Relaxed point defects in HfTiO4 (P-1)

Each is one defect in a periodic cell, named by the atoms that it adds and removes. Nearby atoms may have rearranged, and its site needn't be the most stable one. Unless it was free, the lattice is the bulk crystal's, which may come from another functional.

One O vacancy (Hf16O63Ti16), relaxed in r2SCAN:
95
Lattice="-0.5554 -1.0788 10.6382 9.4808 -0.6269 5.44 -1.4838 8.4016 16.1204" pbc="T T T"
Ti 2.043 0.797 3.726
O 0.766 -0.107 4.655
O 5.667 -0.128 4.759
O 0.742 2.347 5.742
Hf -0.312 0.738 6.478
Hf 4.569 0.706 6.546
O 1.007 -0.552 7.386
O 5.9 -0.585 7.432
O 3.068 1.566 7.713
O 0.637 1.762 8.343
O 5.512 1.726 8.413
Ti 1.76 0.281 9.036
Ti 6.628 0.231 9.089
Hf 4.035 2.604 9.58
O 5.383 -0.655 10.083
O 0.547 -0.618 10.09
O 0.186 4.4 10.112
O 7.892 0.932 10.334
O 3.003 0.985 10.289
O 0.443 1.844 11.085
O 5.319 1.785 11.157
O 2.925 3.42 11.378
Hf -0.589 0.231 11.803
Hf 4.291 0.159 11.873
Hf -0.922 5.196 11.908
Ti 1.695 2.517 12.352
Ti 6.561 2.476 12.42
O 5.626 -1.125 12.761
O 0.388 3.886 12.802
O 5.285 3.873 12.844
O 2.799 1.042 13.035
O 7.68 0.985 13.081
O 0.314 1.095 13.594
O 5.249 1.184 13.735
O 0.034 6.227 13.786
O 2.402 3.33 14.028
O 7.301 3.306 14.071
Ti 6.356 -0.308 14.416
Ti 1.15 4.739 14.441
Ti 6.028 4.704 14.497
Hf 3.76 2.06 14.9
Hf 8.635 2.025 14.951
O -0.097 3.858 15.438
O 4.782 3.82 15.492
O 2.78 0.431 15.604
O 7.629 0.386 15.667
O 2.376 5.442 15.718
O 5.06 1.245 16.476
O -0.225 6.335 16.554
O 4.698 6.257 16.583
O 7.525 2.825 16.747
O 2.649 2.871 16.701
Hf -1.201 4.666 17.224
Hf 3.678 4.629 17.291
Ti 6.276 1.945 17.744
Ti 1.402 1.977 17.68
Ti 1.078 6.994 17.783
O 0.128 3.371 18.102
O 5.007 3.34 18.168
O 7.379 0.455 18.399
O 2.208 5.488 18.488
O 7.073 5.453 18.507
O -0.245 5.693 19.086
O 4.649 5.662 19.155
O 2.139 2.802 19.341
O 7.027 2.767 19.402
O 1.768 7.792 19.429
Ti 0.882 4.208 19.755
Ti 5.757 4.17 19.819
Hf 8.358 1.468 20.258
Hf 3.132 6.517 20.309
Hf 8.031 6.487 20.39
O 4.508 3.28 20.81
O 2.108 4.9 21.04
O 6.992 4.866 21.084
O -0.459 5.749 21.845
O 4.427 5.717 21.894
O 7.252 2.278 22.06
O 2.036 7.345 22.103
O 6.959 7.308 22.21
Hf 3.409 4.095 22.607
Ti 0.794 6.445 23.091
Ti 5.675 6.409 23.157
O 6.783 4.91 23.827
O 1.906 4.954 23.774
O 4.35 5.116 24.47
O 1.527 7.272 24.75
O 6.39 7.213 24.822
Hf 2.853 5.988 25.644
Hf 7.737 5.926 25.689
O 6.708 4.302 26.407
O 1.765 6.825 27.427
O 6.643 6.758 27.488
Ti 5.401 5.863 28.48
O 6.14 6.687 30.144
